Relaxed structures from a DFT study of the etch step (*Si)2(*SiH)GeH + HCl(g) → (*Si)(*SiH)GeHCl + *SiH (HCl breaking the Ge-Si back bond) on Si0.5Ge0.5(100)-(2×1), with one H on each dimer atom

They can include metastable forms and reference structures, such as a clean host or a free molecule. Learned potentials proposed many of the starting structures, and made any amorphous part.

A slab (ClGe28H25Si28), relaxed in r2SCAN+rVV10 with the first 32 atoms held:
82
Lattice="11.0667 0 0 0 11.0667 0 0 0 25" pbc="T T F"
H 3.598 0.842 6.015
H 9.121 0.841 6.005
H 4.704 1.916 6.021
H 10.257 1.954 6.036
H 0.807 3.582 6.037
H 6.372 3.599 6.016
H 1.93 4.685 6.029
H 7.483 4.721 6.046
H 9.133 6.326 6.044
H 3.584 6.371 6
H 4.724 7.489 6.036
H 10.237 7.505 6.044
H 0.831 9.102 6.049
H 6.342 9.119 6.042
H 1.928 10.234 6.016
H 7.467 10.225 6.018
Ge 2.767 0 6.959
Ge 8.3 0 6.959
Si 0 2.767 6.959
Ge 5.533 2.767 6.959
Ge 2.767 5.533 6.959
Si 8.3 5.533 6.959
Si 0 8.3 6.959
Si 5.533 8.3 6.959
Si 1.383 1.383 8.343
Ge 6.917 1.383 8.343
Si 4.15 4.15 8.343
Ge 9.683 4.15 8.343
Si 1.383 6.917 8.343
Si 6.917 6.917 8.343
Ge 4.15 9.683 8.343
Ge 9.683 9.683 8.343
Si 2.726 2.806 9.675
Si 0.05 5.513 9.702
Ge 5.534 5.532 9.721
Ge 2.753 8.278 9.742
Si 8.258 8.305 9.688
Si 5.55 11.047 9.715
Ge 11.063 0.045 9.76
Ge 8.332 2.739 9.787
Ge 4.121 1.385 10.986
Ge 9.665 6.902 10.984
Si 1.367 4.127 11.132
Si 6.933 4.16 11.059
Si 1.394 9.701 11.056
Si 9.712 1.394 11.232
Ge 4.165 6.921 11.22
Ge 6.908 9.671 11.172
Ge 5.542 2.769 12.37
Si 8.279 5.544 12.35
Ge 11.049 8.327 12.365
Si 2.77 11.056 12.352
Si 0.032 2.764 12.575
Ge 2.731 5.49 12.608
Si 5.541 8.308 12.639
Ge 8.337 11.061 12.65
Si 1.461 1.293 13.814
Ge 9.628 4.236 13.842
Si 6.992 6.838 13.837
Si 4.086 9.779 13.834
Ge 4.226 4.077 13.94
Ge 1.286 6.98 13.918
Si 9.773 9.6 13.924
Ge 6.83 1.441 13.956
Si 0.529 10.578 15.046
Si 4.986 0.46 15.118
Ge 3.255 2.183 15.141
Si 6.06 5.085 15.106
Si 10.529 6.039 15.125
Ge 8.802 7.762 15.126
Ge 2.278 8.861 15.115
Ge 7.775 3.34 15.165
H 5.304 0.043 16.514
H 5.713 5.502 16.496
H 10.872 5.637 16.52
H 0.219 10.995 16.456
H 2.818 2.526 16.574
H 8.193 3.038 16.61
H 8.378 8.101 16.558
H 2.663 8.534 16.566
H 9.533 11.033 17.011
Cl 8.288 0.015 17.344

A slab (ClGe28H25Si28), relaxed in r2SCAN+rVV10 with the first 32 atoms held:
82
Lattice="11.0667 0 0 0 11.0667 0 0 0 25" pbc="T T F"
H 3.598 0.842 6.015
H 9.121 0.841 6.005
H 4.704 1.916 6.021
H 10.257 1.954 6.036
H 0.807 3.582 6.037
H 6.372 3.599 6.016
H 1.93 4.685 6.029
H 7.483 4.721 6.046
H 9.133 6.326 6.044
H 3.584 6.371 6
H 4.724 7.489 6.036
H 10.237 7.505 6.044
H 0.831 9.102 6.049
H 6.342 9.119 6.042
H 1.928 10.234 6.016
H 7.467 10.225 6.018
Ge 2.767 0 6.959
Ge 8.3 0 6.959
Si 0 2.767 6.959
Ge 5.533 2.767 6.959
Ge 2.767 5.533 6.959
Si 8.3 5.533 6.959
Si 0 8.3 6.959
Si 5.533 8.3 6.959
Si 1.383 1.383 8.343
Ge 6.917 1.383 8.343
Si 4.15 4.15 8.343
Ge 9.683 4.15 8.343
Si 1.383 6.917 8.343
Si 6.917 6.917 8.343
Ge 4.15 9.683 8.343
Ge 9.683 9.683 8.343
Si 2.726 2.806 9.675
Si 0.05 5.513 9.703
Ge 5.534 5.532 9.721
Ge 2.753 8.278 9.741
Si 8.258 8.304 9.688
Si 5.551 11.047 9.714
Ge 11.062 0.046 9.76
Ge 8.332 2.74 9.786
Ge 4.121 1.385 10.985
Ge 9.665 6.902 10.986
Si 1.366 4.126 11.134
Si 6.932 4.16 11.06
Si 1.394 9.702 11.054
Si 9.712 1.396 11.231
Ge 4.164 6.92 11.218
Ge 6.91 9.67 11.171
Si 2.769 11.057 12.35
Ge 5.541 2.769 12.37
Si 8.281 5.542 12.353
Ge 11.051 8.327 12.365
Si 0.035 2.761 12.578
Ge 2.731 5.49 12.609
Si 5.538 8.31 12.636
Ge 8.338 11.062 12.647
Si 1.459 1.285 13.816
Ge 9.628 4.232 13.848
Si 6.982 6.835 13.836
Si 4.082 9.779 13.83
Ge 4.224 4.075 13.942
Ge 1.293 6.986 13.92
Si 9.788 9.617 13.922
Ge 6.826 1.436 13.954
Si 4.98 0.458 15.117
Ge 3.251 2.181 15.14
Si 6.06 5.079 15.11
Si 10.538 6.037 15.126
Ge 8.811 7.763 15.094
Ge 2.275 8.872 15.117
Si 0.528 10.589 15.077
Ge 7.773 3.331 15.167
H 5.296 0.036 16.51
H 5.715 5.5 16.5
H 10.864 5.652 16.53
H 8.381 8.101 16.545
H 0.213 11.001 16.474
H 2.82 2.525 16.573
H 8.187 3.022 16.613
H 2.678 8.528 16.56
H 8.353 9.842 17.07
Cl 8.307 0.036 17.345

A slab (ClGe28H25Si28), relaxed in r2SCAN+rVV10 with the first 32 atoms held:
82
Lattice="11.0667 0 0 0 11.0667 0 0 0 25" pbc="T T F"
H 3.598 0.842 6.015
H 9.121 0.841 6.005
H 4.704 1.916 6.021
H 10.257 1.954 6.036
H 0.807 3.582 6.037
H 6.372 3.599 6.016
H 1.93 4.685 6.029
H 7.483 4.721 6.046
H 9.133 6.326 6.044
H 3.584 6.371 6
H 4.724 7.489 6.036
H 10.237 7.505 6.044
H 0.831 9.102 6.049
H 6.342 9.119 6.042
H 1.928 10.234 6.016
H 7.467 10.225 6.018
Ge 2.767 0 6.959
Ge 8.3 0 6.959
Si 0 2.767 6.959
Ge 5.533 2.767 6.959
Ge 2.767 5.533 6.959
Si 8.3 5.533 6.959
Si 0 8.3 6.959
Si 5.533 8.3 6.959
Si 1.383 1.383 8.343
Ge 6.917 1.383 8.343
Si 4.15 4.15 8.343
Ge 9.683 4.15 8.343
Si 1.383 6.917 8.343
Si 6.917 6.917 8.343
Ge 4.15 9.683 8.343
Ge 9.683 9.683 8.343
Si 2.722 2.807 9.672
Si 0.041 5.513 9.703
Ge 5.537 5.536 9.732
Si 8.254 8.299 9.69
Si 5.55 11.034 9.712
Ge 0.005 0.036 9.752
Ge 8.319 2.774 9.774
Ge 2.77 8.27 9.754
Ge 4.11 1.367 10.967
Ge 9.643 6.885 10.995
Si 1.365 4.136 11.13
Si 6.934 4.182 11.091
Si 1.393 9.681 11.059
Si 9.721 1.436 11.162
Ge 6.908 9.659 11.179
Ge 4.194 6.923 11.262
Ge 5.512 2.764 12.341
Si 2.774 11.033 12.35
Si 8.294 5.546 12.427
Ge 11.023 8.314 12.358
Ge 8.337 0.074 12.541
Si 0.046 2.741 12.552
Ge 2.706 5.507 12.618
Si 5.583 8.303 12.723
Si 1.458 1.264 13.802
Si 9.796 9.749 13.782
Ge 6.801 1.417 13.899
Ge 4.162 4.026 13.909
Ge 9.641 4.162 13.859
Ge 1.245 6.998 13.94
Si 4.066 9.759 13.86
Si 6.987 6.767 13.983
H 8.853 8.895 14.533
Si 4.984 0.444 15.111
Ge 3.235 2.149 15.135
Si 5.972 4.969 15.1
Ge 2.227 8.885 15.142
Si 0.485 10.612 15.067
Ge 7.743 3.268 15.151
Si 10.672 5.832 15.22
Ge 8.592 6.899 15.857
H 0.109 11.051 16.44
H 5.359 0.052 16.5
H 0.178 5.253 16.471
H 5.606 5.349 16.495
H 2.805 2.516 16.563
H 8.145 2.917 16.592
H 2.616 8.542 16.588
H 8.016 5.909 16.896
Cl 8.746 8.667 17.145

A slab (ClGe28H25Si28), relaxed in r2SCAN+rVV10 with the first 32 atoms held:
82
Lattice="11.0667 0 0 0 11.0667 0 0 0 25" pbc="T T F"
H 3.598 0.842 6.015
H 9.121 0.841 6.006
H 4.704 1.916 6.021
H 10.257 1.954 6.036
H 0.807 3.582 6.037
H 6.372 3.599 6.017
H 1.93 4.685 6.029
H 7.483 4.721 6.046
H 9.133 6.326 6.044
H 3.584 6.371 6
H 4.724 7.488 6.036
H 10.237 7.505 6.044
H 0.831 9.102 6.049
H 6.342 9.119 6.042
H 1.928 10.234 6.017
H 7.467 10.225 6.018
Ge 2.767 0 6.959
Ge 8.3 0 6.959
Si 0 2.767 6.959
Ge 5.533 2.767 6.959
Ge 2.767 5.533 6.959
Si 8.3 5.533 6.959
Si 0 8.3 6.959
Si 5.533 8.3 6.959
Si 1.383 1.383 8.343
Ge 6.917 1.383 8.343
Si 4.15 4.15 8.343
Ge 9.683 4.15 8.343
Si 1.383 6.917 8.343
Si 6.917 6.917 8.343
Ge 4.15 9.683 8.343
Ge 9.683 9.683 8.343
Si 2.723 2.81 9.674
Si 0.049 5.52 9.705
Ge 5.543 5.526 9.713
Ge 2.721 8.293 9.73
Si 8.263 8.306 9.691
Si 5.561 11.046 9.713
Ge 11.061 0.042 9.773
Ge 8.341 2.722 9.797
Ge 4.13 1.388 10.97
Ge 9.673 6.916 10.997
Si 1.359 4.13 11.132
Si 6.95 4.159 11.059
Si 1.373 9.697 11.088
Ge 4.128 6.917 11.156
Ge 6.914 9.663 11.178
Si 9.714 1.373 11.27
Si 2.774 0.01 12.341
Ge 5.557 2.766 12.359
Si 8.285 5.561 12.353
Ge 11.045 8.306 12.432
Si 0.025 2.787 12.593
Ge 2.758 5.482 12.586
Si 5.463 8.306 12.557
Ge 8.344 11.016 12.717
Si 6.867 6.828 13.731
Si 1.508 1.349 13.799
Si 4.099 9.801 13.812
Ge 4.256 4.084 13.928
Ge 9.622 4.28 13.878
Ge 1.365 6.976 13.933
Ge 6.845 1.456 13.959
Si 9.862 9.62 14.041
H 7.767 7.755 14.456
Si 5.007 0.467 15.115
Ge 3.293 2.208 15.14
Si 6.053 5.109 15.119
Ge 2.316 8.905 15.118
Si 0.612 10.675 15.066
Ge 7.768 3.361 15.189
Si 10.736 5.919 15.228
Ge 9.695 8.011 15.885
H 0.286 0.016 16.463
H 5.338 0.034 16.502
H 0.195 5.311 16.486
H 5.668 5.536 16.491
H 2.846 2.551 16.568
H 8.171 3.026 16.632
H 2.721 8.568 16.561
H 10.692 8.547 16.94
Cl 7.892 7.91 17.128
